Relaxed structures from a DFT study of these cases:
- NH3 adsorbed on bare Mo(110)
- the reaction NH3 → NH2* + H* on bare Mo(110)

They can include metastable forms and reference structures, such as a clean host or a free molecule. Learned potentials proposed many of the starting structures, and made any amorphous part.

A slab (H3Mo64N), relaxed in r2SCAN+rVV10 with the first 32 atoms held:
68
Lattice="10.8912 0 0 -3.6304 10.2683 0 0 0 22.5" pbc="T T F"
Mo 0.908 1.284 6
Mo 3.63 1.284 6
Mo 6.353 1.284 6
Mo 9.076 1.284 6
Mo 0 3.851 6
Mo 2.723 3.851 6
Mo 5.446 3.851 6
Mo 8.168 3.851 6
Mo -0.908 6.418 6
Mo 1.815 6.418 6
Mo 4.538 6.418 6
Mo 7.261 6.418 6
Mo -1.815 8.985 6
Mo 0.908 8.985 6
Mo 3.63 8.985 6
Mo 6.353 8.985 6
Mo 0 0 8.223
Mo 2.723 0 8.223
Mo 5.446 0 8.223
Mo 8.168 0 8.223
Mo -0.908 2.567 8.223
Mo 1.815 2.567 8.223
Mo 4.538 2.567 8.223
Mo 7.261 2.567 8.223
Mo -1.815 5.134 8.223
Mo 0.908 5.134 8.223
Mo 3.63 5.134 8.223
Mo 6.353 5.134 8.223
Mo -2.723 7.701 8.223
Mo 0 7.701 8.223
Mo 2.723 7.701 8.223
Mo 5.446 7.701 8.223
Mo 9.077 1.284 10.45
Mo 0 3.849 10.45
Mo 5.444 3.849 10.448
Mo 7.262 6.418 10.447
Mo 0.907 1.283 10.455
Mo 3.632 1.285 10.455
Mo 6.354 1.281 10.453
Mo 2.719 3.85 10.453
Mo 8.153 3.862 10.459
Mo -0.905 6.418 10.452
Mo 1.815 6.42 10.45
Mo 4.554 6.406 10.46
Mo -1.817 8.983 10.455
Mo 0.908 8.985 10.454
Mo 3.63 8.984 10.451
Mo 6.352 8.988 10.453
Mo -0.001 0.003 12.59
Mo 2.724 -0.001 12.592
Mo 8.169 0.001 12.588
Mo 1.811 2.567 12.589
Mo 4.528 2.554 12.582
Mo 7.256 2.556 12.566
Mo 9.981 2.569 12.59
Mo -1.804 5.142 12.567
Mo 0.907 5.135 12.588
Mo 3.62 5.127 12.567
Mo -2.715 7.714 12.581
Mo 0.005 7.702 12.589
Mo 2.724 7.702 12.591
Mo 5.45 7.712 12.566
Mo 1.816 10.265 12.591
Mo 6.354 5.133 12.721
N 6.371 5.119 15.015
H 7.153 4.566 15.353
H 5.517 4.712 15.383
H 6.467 6.059 15.386

A slab (H3Mo64N), relaxed in r2SCAN+rVV10 with the first 32 atoms held:
68
Lattice="10.8912 0 0 -3.6304 10.2683 0 0 0 22.5" pbc="T T F"
Mo 0.908 1.284 6
Mo 3.63 1.284 6
Mo 6.353 1.284 6
Mo 9.076 1.284 6
Mo 0 3.851 6
Mo 2.723 3.851 6
Mo 5.446 3.851 6
Mo 8.168 3.851 6
Mo -0.908 6.418 6
Mo 1.815 6.418 6
Mo 4.538 6.418 6
Mo 7.261 6.418 6
Mo -1.815 8.985 6
Mo 0.908 8.985 6
Mo 3.63 8.985 6
Mo 6.353 8.985 6
Mo 0 0 8.223
Mo 2.723 0 8.223
Mo 5.446 0 8.223
Mo 8.168 0 8.223
Mo -0.908 2.567 8.223
Mo 1.815 2.567 8.223
Mo 4.538 2.567 8.223
Mo 7.261 2.567 8.223
Mo -1.815 5.134 8.223
Mo 0.908 5.134 8.223
Mo 3.63 5.134 8.223
Mo 6.353 5.134 8.223
Mo -2.723 7.701 8.223
Mo 0 7.701 8.223
Mo 2.723 7.701 8.223
Mo 5.446 7.701 8.223
Mo 3.629 1.282 10.45
Mo 5.447 3.852 10.45
Mo 1.814 6.417 10.447
Mo 3.631 8.986 10.447
Mo 0.907 1.284 10.455
Mo 6.352 1.285 10.453
Mo 9.075 1.281 10.455
Mo 2.723 3.847 10.452
Mo 8.168 3.85 10.454
Mo 0.002 3.852 10.454
Mo -0.91 6.417 10.454
Mo 4.523 6.429 10.46
Mo 7.261 6.416 10.451
Mo -1.815 8.986 10.45
Mo 0.924 8.973 10.46
Mo 6.357 8.986 10.453
Mo 0.003 0 12.591
Mo 5.451 0.012 12.569
Mo 8.18 0.014 12.581
Mo -0.906 2.569 12.592
Mo 1.816 2.564 12.59
Mo 4.538 2.566 12.589
Mo 7.259 2.57 12.59
Mo 0.901 5.12 12.581
Mo 3.628 5.122 12.565
Mo 6.354 5.134 12.59
Mo 9.074 5.132 12.59
Mo -2.723 7.701 12.589
Mo -0.008 7.693 12.569
Mo 5.455 7.707 12.566
Mo -0.905 10.266 12.589
Mo 2.719 7.705 12.723
N 2.739 7.696 15.015
H 2.721 6.75 15.384
H 1.921 8.185 15.367
H 3.564 8.166 15.375

A slab (H3Mo64N), relaxed in r2SCAN+rVV10 with the first 32 atoms held:
68
Lattice="10.8912 0 0 -3.6304 10.2683 0 0 0 22.5" pbc="T T F"
Mo 0.908 1.284 6
Mo 3.63 1.284 6
Mo 6.353 1.284 6
Mo 9.076 1.284 6
Mo 0 3.851 6
Mo 2.723 3.851 6
Mo 5.446 3.851 6
Mo 8.168 3.851 6
Mo -0.908 6.418 6
Mo 1.815 6.418 6
Mo 4.538 6.418 6
Mo 7.261 6.418 6
Mo -1.815 8.985 6
Mo 0.908 8.985 6
Mo 3.63 8.985 6
Mo 6.353 8.985 6
Mo 0 0 8.223
Mo 2.723 0 8.223
Mo 5.446 0 8.223
Mo 8.168 0 8.223
Mo -0.908 2.567 8.223
Mo 1.815 2.567 8.223
Mo 4.538 2.567 8.223
Mo 7.261 2.567 8.223
Mo -1.815 5.134 8.223
Mo 0.908 5.134 8.223
Mo 3.63 5.134 8.223
Mo 6.353 5.134 8.223
Mo -2.723 7.701 8.223
Mo 0 7.701 8.223
Mo 2.723 7.701 8.223
Mo 5.446 7.701 8.223
Mo 5.445 3.85 10.448
Mo 1.815 6.419 10.45
Mo 7.262 6.419 10.447
Mo 3.629 8.984 10.45
Mo 0.907 1.284 10.456
Mo 3.631 1.285 10.454
Mo 6.354 1.28 10.452
Mo 9.078 1.284 10.451
Mo 2.719 3.85 10.454
Mo -0.001 3.85 10.452
Mo 8.152 3.862 10.458
Mo -0.905 6.418 10.453
Mo 4.555 6.407 10.461
Mo -1.817 8.983 10.455
Mo 0.908 8.986 10.454
Mo 6.352 8.988 10.453
Mo -0.001 0.003 12.592
Mo 2.722 0.001 12.592
Mo 8.168 0 12.589
Mo 1.813 2.565 12.59
Mo 4.529 2.554 12.579
Mo 7.256 2.556 12.566
Mo 9.981 2.569 12.589
Mo -1.812 5.143 12.57
Mo 0.907 5.135 12.59
Mo 3.616 5.129 12.565
Mo -2.712 7.715 12.581
Mo 0.006 7.701 12.59
Mo 2.724 7.701 12.59
Mo 5.449 7.714 12.568
Mo 1.818 10.265 12.589
Mo 6.355 5.131 12.721
N 6.304 5.139 15.013
H 5.359 5.307 15.346
H 6.606 4.24 15.377
H 6.909 5.86 15.393

A slab (H3Mo64N), relaxed in r2SCAN+rVV10 with the first 32 atoms held:
68
Lattice="10.8912 0 0 -3.6304 10.2683 0 0 0 22.5" pbc="T T F"
Mo 0.908 1.284 6
Mo 3.63 1.284 6
Mo 6.353 1.284 6
Mo 9.076 1.284 6
Mo 0 3.851 6
Mo 2.723 3.851 6
Mo 5.446 3.851 6
Mo 8.168 3.851 6
Mo -0.908 6.418 6
Mo 1.815 6.418 6
Mo 4.538 6.418 6
Mo 7.261 6.418 6
Mo -1.815 8.985 6
Mo 0.908 8.985 6
Mo 3.63 8.985 6
Mo 6.353 8.985 6
Mo 0 0 8.223
Mo 2.723 0 8.223
Mo 5.446 0 8.223
Mo 8.168 0 8.223
Mo -0.908 2.567 8.223
Mo 1.815 2.567 8.223
Mo 4.538 2.567 8.223
Mo 7.261 2.567 8.223
Mo -1.815 5.134 8.223
Mo 0.908 5.134 8.223
Mo 3.63 5.134 8.223
Mo 6.353 5.134 8.223
Mo -2.723 7.701 8.223
Mo 0 7.701 8.223
Mo 2.723 7.701 8.223
Mo 5.446 7.701 8.223
Mo 6.355 1.285 10.45
Mo 2.722 3.85 10.448
Mo -0.907 6.419 10.45
Mo 4.538 6.419 10.448
Mo 0.906 8.984 10.449
Mo 0.91 1.285 10.456
Mo 3.631 1.28 10.453
Mo 9.076 1.283 10.455
Mo -0.002 3.85 10.453
Mo 8.168 3.85 10.451
Mo 5.43 3.861 10.459
Mo 1.832 6.406 10.461
Mo 7.264 6.418 10.453
Mo -1.815 8.985 10.455
Mo 3.629 8.987 10.453
Mo 6.352 8.982 10.455
Mo 0 0 12.591
Mo 5.446 0 12.589
Mo 8.167 0.004 12.59
Mo 1.808 2.553 12.582
Mo 4.535 2.556 12.566
Mo 7.262 2.568 12.589
Mo 9.98 2.567 12.59
Mo -1.813 5.135 12.589
Mo 0.897 5.126 12.568
Mo 6.36 5.141 12.567
Mo -2.718 7.701 12.591
Mo 0.001 7.701 12.589
Mo 2.726 7.716 12.569
Mo 5.458 7.714 12.581
Mo -0.904 10.264 12.591
Mo 3.632 5.134 12.72
N 3.625 5.144 15.013
H 3.63 4.199 15.385
H 2.789 5.61 15.354
H 4.432 5.639 15.379

A slab (H3Mo64N), relaxed in r2SCAN+rVV10 with the first 32 atoms held:
68
Lattice="10.8912 0 0 -3.6304 10.2683 0 0 0 22.5" pbc="T T F"
Mo 0.908 1.284 6
Mo 3.63 1.284 6
Mo 6.353 1.284 6
Mo 9.076 1.284 6
Mo 0 3.851 6
Mo 2.723 3.851 6
Mo 5.446 3.851 6
Mo 8.168 3.851 6
Mo -0.908 6.418 6
Mo 1.815 6.418 6
Mo 4.538 6.418 6
Mo 7.261 6.418 6
Mo -1.815 8.985 6
Mo 0.908 8.985 6
Mo 3.63 8.985 6
Mo 6.353 8.985 6
Mo 0 0 8.223
Mo 2.723 0 8.223
Mo 5.446 0 8.223
Mo 8.168 0 8.223
Mo -0.908 2.567 8.223
Mo 1.815 2.567 8.223
Mo 4.538 2.567 8.223
Mo 7.261 2.567 8.223
Mo -1.815 5.134 8.223
Mo 0.908 5.134 8.223
Mo 3.63 5.134 8.223
Mo 6.353 5.134 8.223
Mo -2.723 7.701 8.223
Mo 0 7.701 8.223
Mo 2.723 7.701 8.223
Mo 5.446 7.701 8.223
Mo 6.354 1.284 10.45
Mo 2.722 3.849 10.448
Mo 8.168 3.849 10.45
Mo 4.538 6.419 10.447
Mo 0.909 1.285 10.455
Mo 3.631 1.281 10.452
Mo 9.076 1.283 10.455
Mo -0.004 3.85 10.453
Mo 5.43 3.862 10.46
Mo -0.908 6.419 10.45
Mo 1.831 6.406 10.46
Mo 7.263 6.418 10.453
Mo -1.815 8.985 10.453
Mo 0.906 8.984 10.45
Mo 3.63 8.988 10.454
Mo 6.352 8.982 10.455
Mo 5.444 0 12.589
Mo 8.166 0.003 12.589
Mo 1.805 2.552 12.58
Mo 4.534 2.554 12.567
Mo 7.258 2.568 12.589
Mo 9.979 2.567 12.589
Mo -1.816 5.135 12.589
Mo 0.898 5.128 12.566
Mo 6.363 5.141 12.568
Mo -2.72 7.701 12.592
Mo -0.001 7.702 12.59
Mo 2.725 7.712 12.567
Mo 5.455 7.712 12.581
Mo -3.629 10.266 12.592
Mo -0.907 10.265 12.591
Mo 3.628 5.132 12.721
N 3.639 5.099 15.013
H 4.422 4.545 15.348
H 2.785 4.683 15.373
H 3.729 6.035 15.396

A slab (H3Mo64N), relaxed in r2SCAN+rVV10 with the first 32 atoms held:
68
Lattice="10.8912 0 0 -3.6304 10.2683 0 0 0 22.5" pbc="T T F"
Mo 0.908 1.284 6
Mo 3.63 1.284 6
Mo 6.353 1.284 6
Mo 9.076 1.284 6
Mo 0 3.851 6
Mo 2.723 3.851 6
Mo 5.446 3.851 6
Mo 8.168 3.851 6
Mo -0.908 6.418 6
Mo 1.815 6.418 6
Mo 4.538 6.418 6
Mo 7.261 6.418 6
Mo -1.815 8.985 6
Mo 0.908 8.985 6
Mo 3.63 8.985 6
Mo 6.353 8.985 6
Mo 0 0 8.223
Mo 2.723 0 8.223
Mo 5.446 0 8.223
Mo 8.168 0 8.223
Mo -0.908 2.567 8.223
Mo 1.815 2.567 8.223
Mo 4.538 2.567 8.223
Mo 7.261 2.567 8.223
Mo -1.815 5.134 8.223
Mo 0.908 5.134 8.223
Mo 3.63 5.134 8.223
Mo 6.353 5.134 8.223
Mo -2.723 7.701 8.223
Mo 0 7.701 8.223
Mo 2.723 7.701 8.223
Mo 5.446 7.701 8.223
Mo 6.356 1.286 10.441
Mo 9.075 1.288 10.45
Mo 2.703 3.851 10.445
Mo 7.278 6.412 10.444
Mo 3.627 8.987 10.446
Mo 0.905 1.282 10.457
Mo 3.629 1.285 10.456
Mo -0.003 3.851 10.455
Mo 5.435 3.864 10.463
Mo 8.162 3.859 10.452
Mo -0.906 6.416 10.454
Mo 1.816 6.408 10.451
Mo 4.55 6.404 10.468
Mo -1.813 8.985 10.454
Mo 0.904 8.983 10.45
Mo 6.356 8.982 10.458
Mo 2.704 0 12.592
Mo 5.43 0.011 12.579
Mo 8.14 0.014 12.606
Mo 4.522 2.528 12.551
Mo 1.797 2.581 12.588
Mo 7.245 2.559 12.577
Mo 9.972 2.56 12.581
Mo 0.934 5.136 12.585
Mo 9.053 5.141 12.584
Mo -2.711 7.694 12.589
Mo 0.012 7.706 12.587
Mo 2.714 7.729 12.6
Mo 5.488 7.736 12.556
Mo -3.606 10.267 12.585
Mo 6.349 5.105 12.688
Mo 3.631 5.157 12.67
H 4.189 8.584 13.703
N 4.982 5.181 14.362
H 4.91 6.014 14.94
H 5.04 4.381 14.986
